Relaxed point defects in MgSe (P63mc)

Each is one defect in a periodic cell, named by the atoms that it adds and removes. Nearby atoms may have rearranged, and its site needn't be the most stable one. Unless it was free, the lattice is the bulk crystal's, which may come from another functional.

One interstitial S atom (Mg24SSe24), loosely relaxed in r2SCAN+rVV10:
49
Lattice="8.4203 0 -6.7891 -4.2102 7.2922 -6.7891 4.2102 7.2922 6.7891" pbc="T T T"
S 5.232 6.492 -11.233
Mg 6.27 8.598 -10.223
Se 6.264 8.496 -7.654
Se 4.145 4.845 -7.576
Se 2.028 8.479 -7.581
Mg 1.992 6.038 -6.79
Mg 6.262 6.084 -6.815
Mg 4.151 9.707 -6.831
Mg 8.36 9.726 -6.827
Mg 8.377 2.389 -6.67
Mg -2.178 6.107 -6.747
Se -0.899 6.422 -4.381
Se 4.156 9.709 -4.256
Se 4.186 2.451 -4.19
Se 2.21 6.091 -4.213
Se 6.31 6.144 -4.248
Se 8.392 9.731 -4.237
Se -0.029 9.892 -4.205
Se 6.141 13.382 -4.206
Se 8.333 2.564 -4.128
Mg 2.111 1.202 -3.368
Mg 6.285 1.222 -3.359
Mg 4.294 4.87 -3.378
Mg 8.386 4.968 -3.366
Mg 2.019 8.548 -3.417
Mg 6.267 8.547 -3.407
Mg 4.081 12.116 -3.421
Mg 10.489 8.552 -3.34
Mg 8.155 12.076 -3.314
Mg 0.34 4.608 -3.183
Se 4.109 12.119 -0.87
Se 2.056 1.249 -0.812
Se 4.164 4.878 -0.824
Se 8.365 4.871 -0.805
Se 2.041 8.499 -0.843
Se 6.271 8.524 -0.838
Se 10.485 8.511 -0.778
Se -0.056 12.155 -0.834
Se -0.027 4.819 -0.709
Mg 4.16 2.452 0.03
Mg 2.073 6.096 0.032
Mg 6.265 6.096 -0.012
Mg 10.48 6.065 0.017
Mg 4.147 9.715 -0.029
Mg 8.37 9.708 0.038
Se 6.266 6.118 2.545
Se 2.061 6.157 2.59
Se 4.204 9.651 2.553
Mg 4.166 4.979 3.411

One interstitial S atom (Mg24SSe24, charge +2), loosely relaxed in r2SCAN+rVV10:
49
Lattice="8.4203 0 -6.7891 -4.2102 7.2922 -6.7891 4.2102 7.2922 6.7891" pbc="T T T"
Mg 4.199 4.843 -10.109
Mg 1.876 8.405 -9.932
Se 4.25 4.847 -7.569
Se 6.269 8.533 -7.632
Se 2.149 8.528 -7.452
Mg 6.315 6.109 -6.782
Mg 4.136 2.473 -6.719
Mg 2.18 6.091 -6.728
Mg 0.046 9.731 -6.695
Mg 8.379 9.69 -6.737
Mg 4.244 9.739 -6.649
Mg 6.36 13.223 -6.58
S 7.452 2.783 -6.016
Se -2.197 6.059 -4.28
Se 4.223 2.456 -4.184
Se 2.214 6.143 -4.183
Se 6.346 6.064 -4.211
Se 0.021 9.695 -4.144
Se 4.256 9.69 -4.097
Se 8.389 9.708 -4.138
Se 6.282 13.346 -4.062
Se 8.269 2.291 -3.977
Mg 0.019 5.065 -3.633
Mg -2 8.405 -3.396
Mg 4.248 4.873 -3.331
Mg 8.389 4.927 -3.277
Mg 6.319 8.449 -3.281
Mg 2.141 8.527 -3.264
Mg -0.015 12.105 -3.319
Mg 4.221 12.071 -3.234
Mg 0.352 2.647 -1.32
Se 0.048 5.169 -1.063
Se 2.274 1.14 -0.877
Se 4.231 4.837 -0.773
Se -0.019 12.114 -0.768
Se 8.465 4.868 -0.746
Se 6.334 8.436 -0.706
Se 2.144 8.554 -0.664
Se 4.266 12.138 -0.664
Se 10.583 8.503 -0.586
Mg 2.174 6.098 0.023
Mg 2.085 13.321 -0.034
Mg 6.328 5.999 0.089
Mg 4.277 9.715 0.081
Se 6.332 5.939 2.643
Se 2.097 6.02 2.619
Se 4.304 9.738 2.793
Mg 2.103 8.493 3.108
Mg 6.482 8.344 3.343

One interstitial S atom (Mg24SSe24, charge -1, atomic moments summing to 0.6 μB), loosely relaxed in r2SCAN+rVV10:
49
Lattice="8.4203 0 -6.7891 -4.2102 7.2922 -6.7891 4.2102 7.2922 6.7891" pbc="T T T"
S 4.453 7.268 -11.819
Mg 4.151 5.021 -10.262
Mg 6.1 8.456 -10.304
Mg 2.259 8.429 -10.247
Se 4.213 4.88 -7.654
Se 6.283 8.486 -7.682
Se 2.155 8.493 -7.638
Mg 4.234 2.458 -6.808
Mg 2.073 6.048 -6.842
Mg 6.352 6.059 -6.838
Mg 0.058 9.716 -6.831
Mg 8.382 9.677 -6.805
Mg 4.223 9.783 -6.833
Mg -2.222 6.131 -6.652
Mg 8.526 2.281 -6.555
Mg 6.488 13.449 -6.529
Se 6.298 6.226 -4.252
Se -0.111 9.658 -4.258
Se 4.294 2.399 -4.243
Se 2.19 6.019 -4.25
Se 4.089 9.682 -4.24
Se 8.411 9.802 -4.223
Se 8.338 2.866 -4.023
Se -1.809 5.827 -4.041
Se 5.963 13.213 -4.005
Mg 4.315 4.839 -3.425
Mg 2.004 8.437 -3.426
Mg 6.266 8.631 -3.408
Mg 10.542 8.61 -3.35
Mg 0.298 4.654 -3.257
Mg 3.921 12.029 -3.261
Mg 8.402 5.214 -3.235
Se 2.206 1.223 -0.897
Se 4.252 4.869 -0.845
Se 2.081 8.472 -0.848
Se 6.312 8.541 -0.831
Se 10.562 8.539 -0.787
Se -0.023 12.082 -0.846
Se 0.063 4.753 -0.728
Se 8.503 4.988 -0.697
Se 4.097 12.14 -0.718
Mg 2.124 6.055 0.018
Mg 6.333 6.103 0.027
Mg 4.178 9.705 0.01
Se 6.163 6.023 2.577
Se 2.108 6.204 2.576
Se 4.296 9.627 2.564
Mg 4.075 4.799 3.4
Mg 6.416 8.437 3.363

One interstitial S atom (Mg24SSe24, charge +1, atomic moments summing to 0.6 μB), relaxed in r2SCAN+rVV10:
49
Lattice="8.4203 0 -6.7891 -4.2102 7.2922 -6.7891 4.2102 7.2922 6.7891" pbc="T T T"
S 5.371 6.495 -11.36
Mg 6.16 8.701 -10.149
Se 4.18 4.848 -7.601
Se 2.044 8.489 -7.573
Se 6.241 8.493 -7.625
Mg 2.062 6.055 -6.806
Mg 6.248 6.092 -6.756
Mg 4.145 9.722 -6.77
Mg 8.36 9.686 -6.784
Mg 8.341 2.427 -6.729
Se -0.826 6.443 -4.585
Se 4.17 2.448 -4.205
Se 8.275 2.553 -4.174
Se 2.249 6.093 -4.22
Se 6.306 6.146 -4.202
Se -0.047 9.73 -4.201
Se 4.181 9.737 -4.199
Se 8.398 9.726 -4.213
Se 6.206 13.388 -4.191
Mg 2.097 8.525 -3.365
Mg 4.125 12.152 -3.4
Mg 6.24 1.226 -3.346
Mg 4.309 4.844 -3.338
Mg 8.376 4.958 -3.335
Mg 6.281 8.547 -3.35
Mg 10.489 8.524 -3.34
Mg 8.225 12.087 -3.332
Mg 0.395 4.65 -3.165
Se 2.026 1.32 -0.887
Se 4.161 4.86 -0.784
Se 8.347 4.861 -0.78
Se 2.043 8.488 -0.812
Se 6.263 8.519 -0.786
Se 10.478 8.497 -0.785
Se -0.114 12.104 -0.834
Se 4.119 12.152 -0.811
Se -0.05 4.871 -0.722
Mg 1.953 13.459 -0.247
Mg 4.157 2.422 0.001
Mg 6.255 6.086 0.028
Mg 10.446 6.069 0.024
Mg 4.137 9.714 -0.012
Mg 8.379 9.712 0.024
Mg 2.074 6.083 0.055
Se 2.064 6.113 2.608
Se 6.244 6.074 2.602
Se 4.156 9.715 2.558
Mg 6.274 8.514 3.341
Mg 4.135 4.887 3.404

One interstitial S atom (Mg48SSe48, charge -2), relaxed in r2SCAN+rVV10:
97
Lattice="0 0 13.5781 12.6305 7.2922 0 0 14.5844 0" pbc="T T T"
Mg 2.053 6.075 0.044
Mg 6.357 6.088 0.043
Mg 4.193 9.806 0.044
Mg 8.424 9.751 0.046
Mg 6.255 13.375 0.027
Mg 10.562 13.37 0.03
Mg 8.415 17.102 0.027
Mg 12.619 17.061 0.045
Mg 4.191 2.454 0.05
Mg 10.714 6.231 0.308
Mg 12.629 9.522 0.306
Mg 1.889 13.512 0.306
S 12.619 7.323 1.657
Se 4.079 2.383 2.618
Se 6.144 6.031 2.61
Se 2.11 6.29 2.611
Se 4.354 9.651 2.612
Se 8.545 9.689 2.614
Se 6.455 13.318 2.599
Se 10.515 13.573 2.601
Se 8.269 16.961 2.599
Se 12.617 17.197 2.614
Se 0.005 2.943 2.818
Se 10.094 5.88 2.823
Se 2.508 13.154 2.818
Mg 1.835 1.085 3.207
Mg 10.792 8.394 3.204
Mg 12.612 19.789 3.204
Mg 4.042 4.831 3.427
Mg 6.446 8.432 3.425
Mg 2.122 8.711 3.426
Mg 8.568 12.133 3.414
Mg 6.185 15.724 3.416
Mg 10.487 15.996 3.414
Mg 8.08 4.709 3.576
Mg 4.526 11.991 3.575
Mg 12.628 12.565 3.575
Se 2.069 1.221 5.873
Se 10.55 8.526 5.874
Se 12.612 19.507 5.873
Se 4.154 4.884 6.014
Se 6.334 8.499 6.013
Se 2.112 8.577 6.013
Se 8.453 12.179 6.005
Se 6.282 15.789 6.007
Se 10.494 15.867 6.005
Se 8.321 4.841 6.126
Se 4.282 12.127 6.126
Se 12.623 12.28 6.124
Mg -0.001 2.465 6.718
Mg 10.505 6.109 6.711
Mg 2.096 13.386 6.715
Mg 4.144 2.42 6.769
Mg 8.472 9.721 6.768
Mg 12.615 17.11 6.769
Mg 6.252 6.088 6.894
Mg 2.107 6.159 6.893
Mg 4.242 9.71 6.893
Mg 6.355 13.377 6.888
Mg 10.505 13.45 6.884
Mg 8.369 17.006 6.889
Se 4.207 2.461 9.349
Se 10.512 6.113 9.308
Se 8.409 9.757 9.348
Se 12.627 9.752 9.313
Se 2.093 13.392 9.312
Se 12.619 17.04 9.349
Se 2.098 6.113 9.462
Se 6.299 6.104 9.463
Se 4.207 9.747 9.462
Se 6.307 13.391 9.453
Se 10.521 13.404 9.452
Se 8.404 17.045 9.454
Mg 2.091 1.233 10.178
Mg 10.528 8.538 10.178
Mg 8.418 12.166 10.248
Mg 6.287 15.831 10.249
Mg 10.528 15.844 10.249
Mg 12.612 19.486 10.177
Mg 4.196 4.866 10.264
Mg 8.449 4.919 10.278
Mg 6.33 8.545 10.262
Mg 2.076 8.554 10.261
Mg 12.626 12.137 10.278
Mg 4.157 12.2 10.28
Se 2.148 1.269 12.711
Se 10.472 8.573 12.711
Se 12.613 19.424 12.71
Se 4.211 4.899 12.825
Se 8.523 4.963 12.841
Se 2.096 8.527 12.822
Se 6.295 8.545 12.823
Se 12.624 12.055 12.841
Se 4.083 12.245 12.842
Se 8.404 12.189 12.811
Se 6.312 15.835 12.813
Se 10.518 15.823 12.812
